Relaxed structures from a DFT study of Re at the Σ17 (530)[001] symmetric tilt grain boundary in bcc Mo

They can include metastable forms and reference structures, such as a clean host or a free molecule. Learned potentials proposed many of the starting structures, and made any amorphous part.

A slab (Mo143Re), relaxed in r2SCAN with the first 24 atoms held:
144
Lattice="9.4523 0 0 4.7262 9.186 0 0 0 38.2" pbc="T T F"
Mo 6.023 6.921 17.161
Mo 9.173 6.921 17.161
Mo 12.324 6.921 17.161
Mo 4.504 4.785 17.497
Mo 7.655 4.785 17.497
Mo 10.805 4.785 17.497
Mo 2.467 2.535 18.453
Mo 5.617 2.535 18.453
Mo 8.768 2.535 18.453
Mo 0.922 0.34 18.576
Mo 4.073 0.34 18.576
Mo 7.224 0.34 18.576
Mo 3.309 4.919 19.626
Mo 6.46 4.919 19.626
Mo 9.611 4.919 19.626
Mo 4.865 7.111 19.786
Mo 8.016 7.111 19.786
Mo 11.166 7.111 19.786
Mo 2.136 0.156 20.697
Mo 5.287 0.156 20.697
Mo 8.438 0.156 20.697
Mo 3.657 2.296 21.05
Mo 6.808 2.296 21.05
Mo 9.958 2.296 21.05
Mo 4.354 4.058 6.494
Mo 7.504 4.057 6.493
Mo 10.655 4.057 6.493
Mo 2.773 2.101 6.913
Mo 5.924 2.101 6.913
Mo 9.075 2.101 6.913
Mo 5.922 9.107 7.472
Mo 9.073 9.107 7.472
Mo 12.224 9.107 7.472
Mo 4.345 6.979 7.935
Mo 7.496 6.979 7.935
Mo 10.647 6.979 7.935
Mo 2.772 4.778 8.417
Mo 5.923 4.778 8.417
Mo 9.074 4.778 8.417
Mo 4.348 2.586 9.037
Mo 7.499 2.586 9.037
Mo 10.65 2.586 9.037
Mo 2.77 0.433 9.54
Mo 5.92 0.433 9.54
Mo 9.071 0.433 9.54
Mo 5.922 7.447 10.056
Mo 9.073 7.447 10.056
Mo 12.224 7.447 10.056
Mo 4.35 5.302 10.604
Mo 7.501 5.301 10.604
Mo 10.652 5.301 10.604
Mo 2.771 3.144 11.171
Mo 5.921 3.144 11.171
Mo 9.072 3.144 11.171
Mo 1.195 0.974 11.715
Mo 4.346 0.974 11.715
Mo 7.496 0.974 11.715
Mo 4.346 8.009 12.23
Mo 7.497 8.009 12.23
Mo 10.647 8.009 12.23
Mo 5.926 5.856 12.777
Mo 9.076 5.857 12.777
Mo 12.227 5.856 12.777
Mo 4.348 3.685 13.319
Mo 7.499 3.685 13.319
Mo 10.65 3.685 13.319
Mo 2.765 1.529 13.872
Mo 5.916 1.529 13.872
Mo 9.067 1.529 13.872
Mo 5.919 8.548 14.403
Mo 9.069 8.548 14.403
Mo 12.22 8.548 14.403
Mo 4.373 6.406 14.928
Mo 7.523 6.406 14.928
Mo 10.674 6.406 14.928
Mo 2.802 4.208 15.453
Mo 5.952 4.208 15.453
Mo 9.103 4.208 15.453
Mo 1.131 2.083 16.062
Mo 4.282 2.083 16.062
Mo 7.432 2.083 16.062
Mo 7.426 9.075 16.515
Mo 10.577 9.074 16.515
Mo 13.727 9.075 16.515
Mo 5.074 4.442 21.68
Mo 8.226 4.443 21.681
Mo 11.376 4.443 21.681
Mo 3.503 6.64 22.146
Mo 6.654 6.639 22.146
Mo 9.805 6.64 22.147
Mo 5.165 8.767 22.748
Mo 8.316 8.767 22.746
Mo 11.467 8.767 22.746
Mo 2.012 1.776 23.275
Mo 5.163 1.775 23.276
Mo 8.313 1.776 23.275
Mo 3.561 3.919 23.8
Mo 6.712 3.919 23.8
Mo 9.863 3.922 23.803
Mo 5.134 6.084 24.328
Mo 8.285 6.087 24.331
Mo 11.436 6.086 24.331
Mo 6.715 8.243 24.879
Mo 9.868 8.241 24.884
Mo 13.021 8.242 24.879
Mo 3.567 1.223 25.425
Mo 6.719 1.223 25.425
Mo 9.869 1.228 25.425
Mo 1.989 3.382 25.973
Mo 5.139 3.377 25.974
Mo 8.29 3.382 25.974
Mo 3.564 5.531 26.488
Mo 6.715 5.531 26.488
Mo 9.865 5.536 26.496
Mo 5.138 7.701 27.029
Mo 8.29 7.7 27.033
Mo 11.438 7.7 27.033
Mo 1.993 0.672 27.597
Mo 5.143 0.663 27.604
Mo 8.294 0.672 27.597
Mo 3.567 2.812 28.144
Mo 6.712 2.812 28.145
Mo 9.865 2.82 28.144
Mo 5.139 4.988 28.661
Mo 8.291 4.996 28.663
Mo 11.438 4.996 28.663
Mo 6.721 7.143 29.163
Re 9.867 7.144 29.164
Mo 13.013 7.143 29.163
Mo 0.414 0.149 29.785
Mo 3.562 0.15 29.779
Mo 6.72 0.149 29.779
Mo 5.138 2.343 30.266
Mo 1.984 2.354 30.264
Mo 8.292 2.354 30.264
Mo 3.566 4.478 30.723
Mo 6.714 4.479 30.724
Mo 9.866 4.488 30.716
Mo 5.143 6.657 31.289
Mo 8.288 6.655 31.29
Mo 11.449 6.655 31.291
Mo 6.721 8.612 31.704
Mo 9.873 8.593 31.687
Mo 13.024 8.608 31.706
